Relaxed crystal structures

Sr3Fe2Sc2As2O5 (I4/mmm), relaxed in r2SCAN:
{"group": "I4/mmm", "cell": {"a": 4.09, "c": 26.998}, "sites": [["Sr", "2b", 0, 0, 0.5], ["Sr", "4e", 0, 0, 0.3616], ["Sc", "4e", 0, 0, 0.0731], ["O", "8g", 0, 0.5, 0.0826], ["O", "2a", 0, 0, 0], ["Fe", "4d", 0, 0.5, 0.25], ["As", "4e", 0, 0, 0.1991]]}

Sr7Fe2Al2Ti4As2O17 (I4/mmm), relaxed in r2SCAN:
{"group": "I4/mmm", "cell": {"a": 3.878, "c": 58.751}, "sites": [["Sr", "2b", 0, 0, 0.5], ["Sr", "4e", 0, 0, 0.4332], ["Sr", "4e", 0, 0, 0.3664], ["Sr", "4e", 0, 0, 0.3041], ["Ti", "4e", 0, 0, 0.0334], ["Ti", "4e", 0, 0, 0.1001], ["Al", "4e", 0, 0, 0.1638], ["O", "2a", 0, 0, 0], ["O", "8g", 0, 0.5, 0.0334], ["O", "4e", 0, 0, 0.0668], ["O", "8g", 0, 0.5, 0.1002], ["O", "4e", 0, 0, 0.1336], ["O", "8g", 0, 0.5, 0.1687], ["Fe", "4d", 0, 0.5, 0.25], ["As", "4e", 0, 0, 0.2251]]}

Sr7Al2Ti4V2As2O17 (I4/mmm), relaxed in r2SCAN:
{"group": "I4/mmm", "cell": {"a": 3.873, "c": 59.379}, "sites": [["Sr", "2b", 0, 0, 0.5], ["Sr", "4e", 0, 0, 0.4338], ["Sr", "4e", 0, 0, 0.3676], ["Sr", "4e", 0, 0, 0.3061], ["Ti", "4e", 0, 0, 0.0331], ["Ti", "4e", 0, 0, 0.0992], ["Al", "4e", 0, 0, 0.1622], ["O", "2a", 0, 0, 0], ["O", "8g", 0, 0.5, 0.0331], ["O", "4e", 0, 0, 0.0662], ["O", "8g", 0, 0.5, 0.0992], ["O", "4e", 0, 0, 0.1323], ["O", "8g", 0, 0.5, 0.1669], ["V", "4d", 0, 0.5, 0.25], ["As", "4e", 0, 0, 0.2228]]}

Sr7Al2Cr2Ti4Si2O17 (I4/mmm), relaxed in r2SCAN:
{"group": "I4/mmm", "cell": {"a": 3.894, "c": 59.066}, "sites": [["Sr", "2b", 0, 0, 0.5], ["Sr", "4e", 0, 0, 0.4337], ["Sr", "4e", 0, 0, 0.3674], ["Sr", "4e", 0, 0, 0.3058], ["Ti", "4e", 0, 0, 0.0331], ["Ti", "4e", 0, 0, 0.0994], ["Al", "4e", 0, 0, 0.1626], ["O", "2a", 0, 0, 0], ["O", "8g", 0, 0.5, 0.0331], ["O", "4e", 0, 0, 0.0663], ["O", "8g", 0, 0.5, 0.0993], ["O", "4e", 0, 0, 0.1325], ["O", "8g", 0, 0.5, 0.1672], ["Cr", "4d", 0, 0.5, 0.25], ["Si", "4e", 0, 0, 0.2249]]}

Sr7Sc2Hf4V2As2O17 (I4/mmm), relaxed in r2SCAN:
{"group": "I4/mmm", "cell": {"a": 4.104, "c": 60.641}, "sites": [["Sr", "2b", 0, 0, 0.5], ["Sr", "4e", 0, 0, 0.432], ["Sr", "4e", 0, 0, 0.3638], ["Sr", "4e", 0, 0, 0.3027], ["Hf", "4e", 0, 0, 0.034], ["Hf", "4e", 0, 0, 0.102], ["Sc", "4e", 0, 0, 0.1686], ["O", "2a", 0, 0, 0], ["O", "8g", 0, 0.5, 0.034], ["O", "4e", 0, 0, 0.068], ["O", "8g", 0, 0.5, 0.102], ["O", "4e", 0, 0, 0.136], ["O", "8g", 0, 0.5, 0.1727], ["V", "4d", 0, 0.5, 0.25], ["As", "4e", 0, 0, 0.2248]]}

Sr7Sc2Ti4V2Sb2O17 (I4/mmm), relaxed in r2SCAN:
{"group": "I4/mmm", "cell": {"a": 3.979, "c": 61.555}, "sites": [["Sr", "2b", 0, 0, 0.5], ["Sr", "4e", 0, 0, 0.4375], ["Sr", "4e", 0, 0, 0.3751], ["Sr", "4e", 0, 0, 0.3115], ["Ti", "4e", 0, 0, 0.0314], ["Ti", "4e", 0, 0, 0.0942], ["Sc", "4e", 0, 0, 0.1582], ["O", "2a", 0, 0, 0], ["O", "8g", 0, 0.5, 0.0315], ["O", "4e", 0, 0, 0.0629], ["O", "8g", 0, 0.5, 0.0945], ["O", "4e", 0, 0, 0.1257], ["O", "8g", 0, 0.5, 0.1641], ["V", "4d", 0, 0.5, 0.25], ["Sb", "4e", 0, 0, 0.22]]}

Sr5La2Sc2Ti4V2Sb2O17 (I4/mmm), relaxed in r2SCAN:
{"group": "I4/mmm", "cell": {"a": 3.972, "c": 61.889}, "sites": [["Sr", "2b", 0, 0, 0.5], ["Sr", "4e", 0, 0, 0.4387], ["Sr", "4e", 0, 0, 0.378], ["La", "4e", 0, 0, 0.3078], ["Ti", "4e", 0, 0, 0.031], ["Ti", "4e", 0, 0, 0.0936], ["Sc", "4e", 0, 0, 0.1595], ["O", "2a", 0, 0, 0], ["O", "8g", 0, 0.5, 0.0318], ["O", "4e", 0, 0, 0.0637], ["O", "8g", 0, 0.5, 0.0955], ["O", "4e", 0, 0, 0.128], ["O", "8g", 0, 0.5, 0.1685], ["V", "4d", 0, 0.5, 0.25], ["Sb", "4e", 0, 0, 0.2202]]}

Ba3Sr4Hf6V2Sb2O17 (I4/mmm), relaxed in r2SCAN:
{"group": "I4/mmm", "cell": {"a": 4.175, "c": 61.206}, "sites": [["Ba", "2b", 0, 0, 0.5], ["Ba", "4e", 0, 0, 0.432], ["Sr", "4e", 0, 0, 0.3652], ["Sr", "4e", 0, 0, 0.301], ["Hf", "4e", 0, 0, 0.0341], ["Hf", "4e", 0, 0, 0.1024], ["Hf", "4e", 0, 0, 0.1688], ["O", "2a", 0, 0, 0], ["O", "8g", 0, 0.5, 0.0343], ["O", "4e", 0, 0, 0.0684], ["O", "8g", 0, 0.5, 0.1034], ["O", "4e", 0, 0, 0.1361], ["O", "8g", 0, 0.5, 0.1691], ["V", "4d", 0, 0.5, 0.25], ["Sb", "4e", 0, 0, 0.2206]]}

Ba3Sr4Hf6V2As2O17 (I4/mmm), relaxed in r2SCAN:
{"group": "I4/mmm", "cell": {"a": 4.152, "c": 59.93}, "sites": [["Ba", "2b", 0, 0, 0.5], ["Ba", "4e", 0, 0, 0.4303], ["Sr", "4e", 0, 0, 0.362], ["Sr", "4e", 0, 0, 0.2968], ["Hf", "4e", 0, 0, 0.0349], ["Hf", "4e", 0, 0, 0.1048], ["Hf", "4e", 0, 0, 0.1729], ["O", "2a", 0, 0, 0], ["O", "8g", 0, 0.5, 0.0351], ["O", "4e", 0, 0, 0.0701], ["O", "8g", 0, 0.5, 0.1059], ["O", "4e", 0, 0, 0.1393], ["O", "8g", 0, 0.5, 0.1731], ["V", "4d", 0, 0.5, 0.25], ["As", "4e", 0, 0, 0.2231]]}
